Relaxed structures from a DFT study of these cases:
- bis(cyclopentadienyl)ruthenium adsorbed on a full inhibitor layer of acetylacetone (enol) (bound by Hacac → C5H7O2* + ½ H2; 3.4 per nm²) on bare TiN(100)
- the reaction RuCp2 → C10H9Ru* + H* (by C-H scission, with the H going to the surface's N; RuCp2 = bis(cyclopentadienyl)ruthenium) at a full inhibitor layer of acetylacetone (enol) (bound by Hacac → C5H7O2* + ½ H2; 3.4 per nm²) on bare TiN(100)
- the reaction RuCp2 → C10H9Ru* + H* (by C-H scission, on the surface's metal atoms; RuCp2 = bis(cyclopentadienyl)ruthenium) at a full inhibitor layer of acetylacetone (enol) (bound by Hacac → C5H7O2* + ½ H2; 3.4 per nm²) on bare TiN(100)
- the reaction [C5H7O2]* + RuCp2 → C5H5* + [C5H7O2]Ru(C5H5)* (RuCp2 = bis(cyclopentadienyl)ruthenium) at a full inhibitor layer of acetylacetone (enol) (bound by Hacac → C5H7O2* + ½ H2; 3.4 per nm²) on bare TiN(100)
- bis(cyclopentadienyl)ruthenium adsorbed on a full inhibitor layer of acetylacetone (enol) (bound by Hacac → C5H7O2* + ½ H2; 3.4 per nm²), less one molecule per cell, on bare TiN(100)
- the reaction RuCp2 → C10H9Ru* + H* (by C-H scission, with the H going to the surface's N; RuCp2 = bis(cyclopentadienyl)ruthenium) at a full inhibitor layer of acetylacetone (enol) (bound by Hacac → C5H7O2* + ½ H2; 3.4 per nm²), less one molecule per cell, on bare TiN(100)
- the reaction [C5H7O2]* + RuCp2 → C5H5* + [C5H7O2]Ru(C5H5)* (RuCp2 = bis(cyclopentadienyl)ruthenium) at a full inhibitor layer of acetylacetone (enol) (bound by Hacac → C5H7O2* + ½ H2; 3.4 per nm²), less one molecule per cell, on bare TiN(100)

They can include metastable forms and reference structures, such as a clean host or a free molecule. Learned potentials proposed many of the starting structures, and made any amorphous part.

A slab (C35H45N80O10RuTi80), relaxed in r2SCAN+rVV10 with the first 80 atoms held:
251
Lattice="13.3585 0 0 0 13.3585 0 0 0 30" pbc="T T F"
N 0 0 6
N 6.679 0 6
Ti 4.676 0.668 6
Ti 11.355 0.668 6
N 2.672 1.336 6
N 9.351 1.336 6
Ti 0.668 2.004 6
Ti 7.347 2.004 6
N 5.343 2.672 6
N 12.023 2.672 6
Ti 3.34 3.34 6
Ti 10.019 3.34 6
N 1.336 4.008 6
N 8.015 4.008 6
Ti 6.011 4.676 6
Ti 12.691 4.676 6
N 4.008 5.343 6
N 10.687 5.343 6
Ti 2.004 6.011 6
Ti 8.683 6.011 6
N 0 6.679 6
N 6.679 6.679 6
Ti 4.676 7.347 6
Ti 11.355 7.347 6
N 2.672 8.015 6
N 9.351 8.015 6
Ti 0.668 8.683 6
Ti 7.347 8.683 6
N 5.343 9.351 6
N 12.023 9.351 6
Ti 3.34 10.019 6
Ti 10.019 10.019 6
N 1.336 10.687 6
N 8.015 10.687 6
Ti 6.011 11.355 6
Ti 12.691 11.355 6
N 4.008 12.023 6
N 10.687 12.023 6
Ti 2.004 12.691 6
Ti 8.683 12.691 6
Ti 0 0 8.112
Ti 6.679 0 8.112
N 4.676 0.668 8.112
N 11.355 0.668 8.112
Ti 2.672 1.336 8.112
Ti 9.351 1.336 8.112
N 0.668 2.004 8.112
N 7.347 2.004 8.112
Ti 5.343 2.672 8.112
Ti 12.023 2.672 8.112
N 3.34 3.34 8.112
N 10.019 3.34 8.112
Ti 1.336 4.008 8.112
Ti 8.015 4.008 8.112
N 6.011 4.676 8.112
N 12.691 4.676 8.112
Ti 4.008 5.343 8.112
Ti 10.687 5.343 8.112
N 2.004 6.011 8.112
N 8.683 6.011 8.112
Ti 0 6.679 8.112
Ti 6.679 6.679 8.112
N 4.676 7.347 8.112
N 11.355 7.347 8.112
Ti 2.672 8.015 8.112
Ti 9.351 8.015 8.112
N 0.668 8.683 8.112
N 7.347 8.683 8.112
Ti 5.343 9.351 8.112
Ti 12.023 9.351 8.112
N 3.34 10.019 8.112
N 10.019 10.019 8.112
Ti 1.336 10.687 8.112
Ti 8.015 10.687 8.112
N 6.011 11.355 8.112
N 12.691 11.355 8.112
Ti 4.008 12.023 8.112
Ti 10.687 12.023 8.112
N 2.004 12.691 8.112
N 8.683 12.691 8.112
N 0.001 0.002 10.242
N 6.678 0.004 10.242
Ti 4.641 0.661 10.223
Ti 11.319 0.652 10.224
Ti 0.7 2.004 10.229
Ti 7.375 2.01 10.232
N 5.342 2.675 10.24
N 12.022 2.669 10.236
Ti 3.311 3.335 10.238
Ti 9.989 3.33 10.23
Ti 6.042 4.694 10.223
Ti 12.723 4.681 10.214
N 4.007 5.341 10.248
N 10.688 5.338 10.238
Ti 1.983 6.022 10.231
Ti 8.657 5.999 10.213
Ti 11.377 7.342 10.221
Ti 4.669 7.351 10.238
N 9.359 8.015 10.234
Ti 0.693 8.674 10.228
Ti 7.342 8.657 10.207
N 5.339 9.351 10.24
N 12.03 9.35 10.237
Ti 3.32 10.027 10.229
Ti 10.026 10.048 10.208
N 8.01 10.689 10.236
Ti 5.99 11.359 10.223
Ti 12.695 11.351 10.229
Ti 2.031 12.683 10.227
Ti 8.711 12.706 10.22
N 2.672 1.334 10.271
N 9.351 1.338 10.268
N 1.337 4.01 10.265
N 8.013 4.006 10.261
N 0 6.684 10.258
N 6.67 6.682 10.257
N 2.677 8.015 10.272
N 1.333 10.687 10.263
N 4.01 12.018 10.261
N 10.694 12.022 10.259
Ti 5.339 2.675 12.214
Ti 12.012 2.671 12.206
Ti 10.683 5.349 12.216
Ti 4.009 5.358 12.23
Ti 9.35 8.018 12.208
Ti 5.352 9.344 12.226
Ti 12.02 9.353 12.221
Ti 8.021 10.683 12.21
Ti 13.356 13.349 12.218
Ti 6.68 13.352 12.218
N 4.7 0.674 12.328
N 11.377 0.672 12.33
N 0.651 1.994 12.336
N 7.329 1.997 12.341
N 5.988 4.675 12.319
N 12.664 4.669 12.297
N 2.017 6.005 12.32
N 8.707 6.024 12.32
N 11.334 7.351 12.348
N 0.653 8.687 12.303
N 7.361 8.703 12.334
N 3.354 10.009 12.305
N 10.013 9.997 12.343
N 12.686 11.354 12.327
N 1.991 12.696 12.304
N 8.662 12.68 12.326
Ti 2.674 1.323 12.434
Ti 9.354 1.33 12.43
N 3.353 3.352 12.37
N 10.035 3.355 12.358
Ti 1.34 3.994 12.39
Ti 8.022 4.005 12.39
Ti 0.012 6.672 12.384
Ti 6.705 6.681 12.395
N 4.677 7.346 12.352
Ti 2.671 8.029 12.441
Ti 1.34 10.689 12.42
N 6.039 11.344 12.35
Ti 4.007 12.018 12.409
Ti 10.682 12.024 12.415
O 2.772 1.239 14.432
O 9.465 1.292 14.421
O 1.014 4.086 14.406
O 7.757 4.156 14.39
O 13.277 6.678 14.385
O 6.751 6.804 14.408
O 2.549 8.084 14.413
O 1.321 10.697 14.362
O 4.045 12.01 14.363
O 10.626 12.006 14.379
H 12.131 2.098 14.818
H 5.425 2.343 14.84
H 0.48 1.748 15.143
H 7.1 1.851 15.134
C 0 3.842 15.126
C 6.776 3.976 15.175
H 10.968 7.604 15.215
C 12.535 6.189 15.292
C 13.01 2.401 15.408
C 6.329 2.56 15.429
C 6.168 6.375 15.451
C 3.234 1.21 15.616
C 2.081 8.111 15.594
C 1.218 10.471 15.607
C 10.487 12.139 15.633
C 4.275 12.282 15.578
C 9.752 1.176 15.651
C 12.519 4.839 15.658
H 4.685 7.858 15.715
C 6.079 5.019 15.802
H 2.615 6.048 15.812
H 3.03 3.325 15.851
H 9.738 3.298 15.885
H 5.887 10.918 15.869
C 11.627 7.165 15.972
H 13.246 12.108 15.956
H 11.592 10.372 16.117
C 3.931 0.136 16.19
C 1.514 9.243 16.207
H 9.85 10.213 16.23
C 5.505 7.421 16.292
C 10.157 13.341 16.27
H 12.715 2.257 16.45
H 11.776 4.529 16.382
C 2.197 6.853 16.416
H 12.237 7.986 16.359
H 4.317 10.314 16.381
C 10.685 10.888 16.44
C 4.956 11.201 16.371
C 0.748 11.635 16.436
C 2.98 2.427 16.468
H 6.033 2.406 16.467
C 9.599 2.412 16.504
H 6.222 8.218 16.492
H 9.075 8.222 16.513
H 1.546 12.384 16.47
H 5.412 4.759 16.615
H 1.215 6.54 16.778
H 11.034 6.737 16.777
H 1.97 2.38 16.885
H 8.589 2.463 16.92
H 4.22 0.253 17.226
H 5.13 7.033 17.237
H 10.3 2.409 17.34
H 3.68 2.493 17.301
H 2.823 7.023 17.294
H 1.296 9.152 17.266
H 5.172 11.5 17.395
H 10.224 13.355 17.351
C 8.623 8.066 17.48
H 10.717 11.064 17.515
H 0.493 11.348 17.457
H 8.677 5.838 17.679
C 8.407 6.797 18.096
H 8.093 10.139 18.148
C 8.091 9.076 18.34
H 12.219 9.054 18.365
H 12.109 6.435 19.004
C 11.764 8.634 19.248
C 7.741 7.021 19.34
Ru 9.676 8.02 19.386
C 7.544 8.428 19.491
C 11.705 7.248 19.588
H 7.439 6.26 20.044
H 7.065 8.916 20.326
C 11.124 9.372 20.291
H 11.011 10.444 20.332
C 11.029 7.129 20.841
C 10.67 8.442 21.276
H 10.827 6.21 21.368
H 10.149 8.687 22.188

A slab (C35H45N80O10RuTi80), relaxed in r2SCAN+rVV10 with the first 80 atoms held:
251
Lattice="13.3585 0 0 0 13.3585 0 0 0 30" pbc="T T F"
N 0 0 6
N 6.679 0 6
Ti 4.676 0.668 6
Ti 11.355 0.668 6
N 2.672 1.336 6
N 9.351 1.336 6
Ti 0.668 2.004 6
Ti 7.347 2.004 6
N 5.343 2.672 6
N 12.023 2.672 6
Ti 3.34 3.34 6
Ti 10.019 3.34 6
N 1.336 4.008 6
N 8.015 4.008 6
Ti 6.011 4.676 6
Ti 12.691 4.676 6
N 4.008 5.343 6
N 10.687 5.343 6
Ti 2.004 6.011 6
Ti 8.683 6.011 6
N 0 6.679 6
N 6.679 6.679 6
Ti 4.676 7.347 6
Ti 11.355 7.347 6
N 2.672 8.015 6
N 9.351 8.015 6
Ti 0.668 8.683 6
Ti 7.347 8.683 6
N 5.343 9.351 6
N 12.023 9.351 6
Ti 3.34 10.019 6
Ti 10.019 10.019 6
N 1.336 10.687 6
N 8.015 10.687 6
Ti 6.011 11.355 6
Ti 12.691 11.355 6
N 4.008 12.023 6
N 10.687 12.023 6
Ti 2.004 12.691 6
Ti 8.683 12.691 6
Ti 0 0 8.112
Ti 6.679 0 8.112
N 4.676 0.668 8.112
N 11.355 0.668 8.112
Ti 2.672 1.336 8.112
Ti 9.351 1.336 8.112
N 0.668 2.004 8.112
N 7.347 2.004 8.112
Ti 5.343 2.672 8.112
Ti 12.023 2.672 8.112
N 3.34 3.34 8.112
N 10.019 3.34 8.112
Ti 1.336 4.008 8.112
Ti 8.015 4.008 8.112
N 6.011 4.676 8.112
N 12.691 4.676 8.112
Ti 4.008 5.343 8.112
Ti 10.687 5.343 8.112
N 2.004 6.011 8.112
N 8.683 6.011 8.112
Ti 0 6.679 8.112
Ti 6.679 6.679 8.112
N 4.676 7.347 8.112
N 11.355 7.347 8.112
Ti 2.672 8.015 8.112
Ti 9.351 8.015 8.112
N 0.668 8.683 8.112
N 7.347 8.683 8.112
Ti 5.343 9.351 8.112
Ti 12.023 9.351 8.112
N 3.34 10.019 8.112
N 10.019 10.019 8.112
Ti 1.336 10.687 8.112
Ti 8.015 10.687 8.112
N 6.011 11.355 8.112
N 12.691 11.355 8.112
Ti 4.008 12.023 8.112
Ti 10.687 12.023 8.112
N 2.004 12.691 8.112
N 8.683 12.691 8.112
N 0.001 0.001 10.241
N 6.679 0.006 10.243
Ti 4.641 0.662 10.224
Ti 11.32 0.653 10.224
Ti 0.7 2.005 10.228
Ti 7.377 2.011 10.236
N 5.342 2.674 10.238
N 12.022 2.668 10.234
Ti 3.311 3.335 10.236
Ti 9.99 3.33 10.229
Ti 6.04 4.693 10.223
Ti 12.721 4.681 10.213
N 4.006 5.341 10.247
N 10.686 5.338 10.239
Ti 1.982 6.022 10.232
Ti 8.656 5.997 10.217
Ti 4.671 7.35 10.236
Ti 11.378 7.34 10.221
N 9.359 8.014 10.234
Ti 0.695 8.676 10.228
Ti 7.342 8.658 10.206
N 12.031 9.349 10.237
N 5.34 9.351 10.239
Ti 3.323 10.028 10.228
Ti 10.028 10.047 10.209
N 8.01 10.69 10.235
Ti 12.697 11.35 10.23
Ti 5.99 11.362 10.223
Ti 2.032 12.681 10.229
Ti 8.713 12.707 10.221
N 2.672 1.334 10.27
N 9.35 1.338 10.267
N 1.336 4.01 10.265
N 8.012 4.006 10.264
N 0 6.685 10.255
N 6.671 6.682 10.253
N 2.678 8.014 10.27
N 1.334 10.687 10.264
N 4.011 12.019 10.263
N 10.695 12.021 10.259
Ti 5.336 2.674 12.214
Ti 12.011 2.669 12.206
Ti 10.682 5.346 12.22
Ti 4.005 5.356 12.232
Ti 9.351 8.017 12.207
Ti 5.353 9.345 12.225
Ti 12.021 9.351 12.221
Ti 8.021 10.684 12.208
Ti 13.355 13.348 12.217
Ti 6.681 13.353 12.22
N 4.699 0.675 12.327
N 11.379 0.669 12.328
N 0.648 1.995 12.332
N 7.327 1.996 12.346
N 5.986 4.677 12.312
N 12.662 4.672 12.288
N 2.015 6.004 12.326
N 8.707 6.023 12.328
N 4.679 7.345 12.347
N 11.333 7.351 12.346
N 0.657 8.684 12.303
N 7.363 8.703 12.329
N 3.358 10.01 12.303
N 10.014 9.996 12.341
N 12.689 11.351 12.33
N 1.99 12.695 12.307
N 8.664 12.681 12.331
Ti 2.67 1.327 12.434
Ti 9.363 1.33 12.427
N 3.35 3.353 12.369
N 10.033 3.353 12.358
Ti 1.333 3.996 12.39
Ti 8.018 4.004 12.398
Ti 0.013 6.674 12.38
Ti 6.705 6.679 12.391
Ti 2.68 8.026 12.437
Ti 1.346 10.685 12.419
N 6.039 11.345 12.353
Ti 4.011 12.023 12.417
Ti 10.69 12.022 12.412
O 2.744 1.265 14.42
O 9.48 1.317 14.429
O 0.951 4.088 14.408
O 7.7 4.166 14.394
O 13.243 6.716 14.383
O 6.753 6.84 14.408
O 2.605 8.07 14.408
O 1.331 10.649 14.369
O 4.028 12.04 14.372
O 10.607 12 14.379
H 11.967 2.128 14.797
H 5.348 2.353 14.784
H 0.332 1.751 15.049
C 13.251 3.855 15.07
C 6.685 4.003 15.148
H 7.007 1.877 15.167
C 12.88 2.414 15.343
C 12.498 6.225 15.287
C 6.224 2.593 15.407
H 10.896 7.612 15.383
C 6.193 6.416 15.463
C 3.139 1.219 15.627
C 12.405 4.856 15.576
C 2.096 8.048 15.574
C 1.15 10.377 15.594
C 10.175 12.012 15.575
C 4.147 12.276 15.609
C 9.532 1.071 15.67
H 1.911 5.938 15.664
C 6.002 5.058 15.762
H 9.485 10.015 15.795
H 3.136 3.341 15.866
H 4.893 8.034 15.916
H 13.005 11.855 15.899
H 9.116 3.137 16.05
H 5.74 10.92 16.015
C 11.67 7.214 16.05
C 3.765 0.118 16.227
C 1.47 9.147 16.186
H 11.183 10.227 16.187
C 9.729 13.156 16.236
H 11.622 4.548 16.26
C 2.22 6.751 16.325
H 12.312 8.055 16.322
H 4.132 10.279 16.333
C 10.198 10.687 16.288
H 12.633 2.267 16.398
H 5.881 2.46 16.435
C 5.706 7.482 16.4
C 4.757 11.172 16.426
C 0.537 11.48 16.412
C 2.897 2.454 16.457
H 1.247 12.311 16.469
C 9.365 2.239 16.612
H 5.339 4.813 16.584
H 9.106 5.607 16.592
H 3.262 6.572 16.597
H 6.52 8.19 16.567
H 1.838 2.533 16.714
H 11.201 6.791 16.937
H 10.286 2.408 17.177
H 1.614 6.74 17.232
H 1.191 9.024 17.225
H 3.986 0.207 17.283
H 8.582 2.031 17.345
H 9.934 10.771 17.342
H 9.557 13.071 17.302
H 3.476 2.447 17.38
H 5.372 7.09 17.36
H 0.277 11.164 17.422
C 8.723 5.931 17.549
H 4.863 11.43 17.478
H 9.179 8.124 17.568
C 8.745 7.265 18.058
H 12.372 5 18.344
H 7.861 4.052 18.4
C 8.05 5.109 18.502
C 11.896 5.307 19.263
C 8.082 7.268 19.324
H 12.306 7.508 19.317
Ru 9.821 5.971 19.439
C 7.651 5.933 19.598
C 11.868 6.638 19.783
H 7.929 8.127 19.959
H 11.059 3.396 20.079
C 11.206 4.46 20.183
H 7.119 5.606 20.478
C 11.164 6.613 21.026
C 10.755 5.267 21.273
H 10.977 7.461 21.666
H 10.203 4.92 22.133

A slab (C25H35N80O10Ti80), relaxed in r2SCAN+rVV10 with the first 80 atoms held:
230
Lattice="13.3585 0 0 0 13.3585 0 0 0 25" pbc="T T F"
N 0 0 6
N 6.679 0 6
Ti 4.676 0.668 6
Ti 11.355 0.668 6
N 2.672 1.336 6
N 9.351 1.336 6
Ti 0.668 2.004 6
Ti 7.347 2.004 6
N 5.343 2.672 6
N 12.023 2.672 6
Ti 3.34 3.34 6
Ti 10.019 3.34 6
N 1.336 4.008 6
N 8.015 4.008 6
Ti 6.011 4.676 6
Ti 12.691 4.676 6
N 4.008 5.343 6
N 10.687 5.343 6
Ti 2.004 6.011 6
Ti 8.683 6.011 6
N 0 6.679 6
N 6.679 6.679 6
Ti 4.676 7.347 6
Ti 11.355 7.347 6
N 2.672 8.015 6
N 9.351 8.015 6
Ti 0.668 8.683 6
Ti 7.347 8.683 6
N 5.343 9.351 6
N 12.023 9.351 6
Ti 3.34 10.019 6
Ti 10.019 10.019 6
N 1.336 10.687 6
N 8.015 10.687 6
Ti 6.011 11.355 6
Ti 12.691 11.355 6
N 4.008 12.023 6
N 10.687 12.023 6
Ti 2.004 12.691 6
Ti 8.683 12.691 6
Ti 0 0 8.112
Ti 6.679 0 8.112
N 4.676 0.668 8.112
N 11.355 0.668 8.112
Ti 2.672 1.336 8.112
Ti 9.351 1.336 8.112
N 0.668 2.004 8.112
N 7.347 2.004 8.112
Ti 5.343 2.672 8.112
Ti 12.023 2.672 8.112
N 3.34 3.34 8.112
N 10.019 3.34 8.112
Ti 1.336 4.008 8.112
Ti 8.015 4.008 8.112
N 6.011 4.676 8.112
N 12.691 4.676 8.112
Ti 4.008 5.343 8.112
Ti 10.687 5.343 8.112
N 2.004 6.011 8.112
N 8.683 6.011 8.112
Ti 0 6.679 8.112
Ti 6.679 6.679 8.112
N 4.676 7.347 8.112
N 11.355 7.347 8.112
Ti 2.672 8.015 8.112
Ti 9.351 8.015 8.112
N 0.668 8.683 8.112
N 7.347 8.683 8.112
Ti 5.343 9.351 8.112
Ti 12.023 9.351 8.112
N 3.34 10.019 8.112
N 10.019 10.019 8.112
Ti 1.336 10.687 8.112
Ti 8.015 10.687 8.112
N 6.011 11.355 8.112
N 12.691 11.355 8.112
Ti 4.008 12.023 8.112
Ti 10.687 12.023 8.112
N 2.004 12.691 8.112
N 8.683 12.691 8.112
N 0.001 0.001 10.243
N 6.678 0.005 10.242
Ti 4.64 0.663 10.223
Ti 11.32 0.652 10.225
Ti 0.7 2.004 10.229
Ti 7.376 2.01 10.232
N 5.342 2.675 10.238
N 12.022 2.669 10.236
Ti 3.311 3.335 10.237
Ti 9.989 3.33 10.23
Ti 6.041 4.693 10.224
Ti 12.723 4.682 10.215
N 4.006 5.341 10.248
N 10.688 5.338 10.239
Ti 1.981 6.022 10.232
Ti 8.656 5.999 10.215
Ti 4.671 7.35 10.234
Ti 11.378 7.341 10.222
N 9.359 8.015 10.235
Ti 0.692 8.674 10.228
Ti 7.342 8.657 10.206
N 12.03 9.35 10.237
N 5.339 9.352 10.239
Ti 3.321 10.029 10.228
Ti 10.027 10.048 10.209
N 8.01 10.689 10.236
Ti 5.99 11.361 10.223
Ti 12.697 11.351 10.23
Ti 2.031 12.682 10.23
Ti 8.712 12.707 10.219
N 2.672 1.334 10.271
N 9.351 1.338 10.268
N 1.336 4.01 10.264
N 8.013 4.006 10.26
N -0.001 6.684 10.26
N 6.671 6.682 10.256
N 2.677 8.014 10.268
N 1.333 10.687 10.266
N 4.01 12.019 10.262
N 10.695 12.022 10.259
Ti 5.337 2.675 12.213
Ti 12.012 2.669 12.207
Ti 10.682 5.348 12.219
Ti 4.006 5.357 12.232
Ti 9.35 8.018 12.209
Ti 5.352 9.346 12.225
Ti 12.02 9.352 12.221
Ti 8.021 10.684 12.21
Ti 13.356 13.348 12.218
Ti 6.679 13.353 12.218
N 4.699 0.675 12.327
N 11.377 0.67 12.332
N 0.65 1.996 12.335
N 7.328 1.995 12.34
N 5.986 4.675 12.319
N 12.662 4.671 12.296
N 2.015 6.006 12.324
N 8.707 6.023 12.321
N 4.679 7.346 12.343
N 11.331 7.352 12.346
N 0.655 8.684 12.302
N 7.361 8.704 12.33
N 3.357 10.011 12.301
N 10.013 9.996 12.339
N 12.689 11.352 12.33
N 1.99 12.695 12.309
N 8.661 12.68 12.324
Ti 2.672 1.327 12.434
Ti 9.355 1.328 12.433
N 3.352 3.353 12.369
N 10.035 3.353 12.357
Ti 1.338 3.998 12.389
Ti 8.022 4.003 12.391
Ti 0.009 6.676 12.392
Ti 6.703 6.679 12.397
Ti 2.679 8.025 12.433
Ti 1.342 10.683 12.426
N 6.039 11.345 12.352
Ti 4.007 12.021 12.413
Ti 10.683 12.023 12.414
O 2.762 1.26 14.425
O 9.463 1.284 14.422
O 0.997 4.112 14.403
O 7.751 4.156 14.378
O 13.222 6.722 14.401
O 6.755 6.824 14.408
O 2.618 8.073 14.39
O 1.337 10.645 14.374
O 4.036 12.031 14.369
O 10.619 11.984 14.377
H 12.092 2.127 14.803
H 5.428 2.379 14.817
H 0.446 1.766 15.098
C 13.336 3.864 15.116
H 7.081 1.863 15.17
C 6.789 3.992 15.191
C 12.517 6.215 15.329
C 12.982 2.42 15.381
C 6.314 2.587 15.438
H 10.977 7.679 15.363
C 6.275 6.405 15.506
C 3.222 1.242 15.61
C 2.174 8.065 15.581
C 1.265 10.407 15.618
C 10.508 12.128 15.632
C 4.25 12.308 15.586
C 9.76 1.164 15.651
C 12.504 4.856 15.665
H 3.184 3.367 15.833
H 1.823 5.987 15.761
H 9.713 3.287 15.9
C 6.155 5.052 15.854
H 5.058 8.099 15.942
H 5.802 10.877 15.88
H 13.294 12.038 15.996
C 11.639 7.177 16.077
H 11.624 10.359 16.082
C 3.908 0.166 16.192
C 1.593 9.178 16.211
C 2.334 6.771 16.326
H 9.889 10.21 16.305
C 10.187 13.334 16.264
H 12.702 2.264 16.425
C 2.986 2.479 16.438
H 11.773 4.535 16.397
H 3.388 6.489 16.358
C 5.804 7.479 16.446
H 4.216 10.367 16.447
C 10.74 10.885 16.448
C 4.9 11.22 16.395
H 5.979 2.442 16.466
C 9.594 2.392 16.512
H 12.274 7.953 16.516
C 0.795 11.556 16.468
H 1.592 12.306 16.514
H 1.934 2.535 16.732
H 5.537 4.809 16.71
H 6.651 8.128 16.681
H 8.586 2.422 16.937
H 11.045 6.699 16.854
H 4.192 0.283 17.231
H 10.301 2.398 17.342
H 3.595 2.491 17.341
H 1.938 6.814 17.34
H 1.381 9.079 17.269
H 10.268 13.354 17.344
H 5.391 7.085 17.373
H 5.152 11.537 17.406
H 10.845 11.091 17.513
H 0.539 11.253 17.482
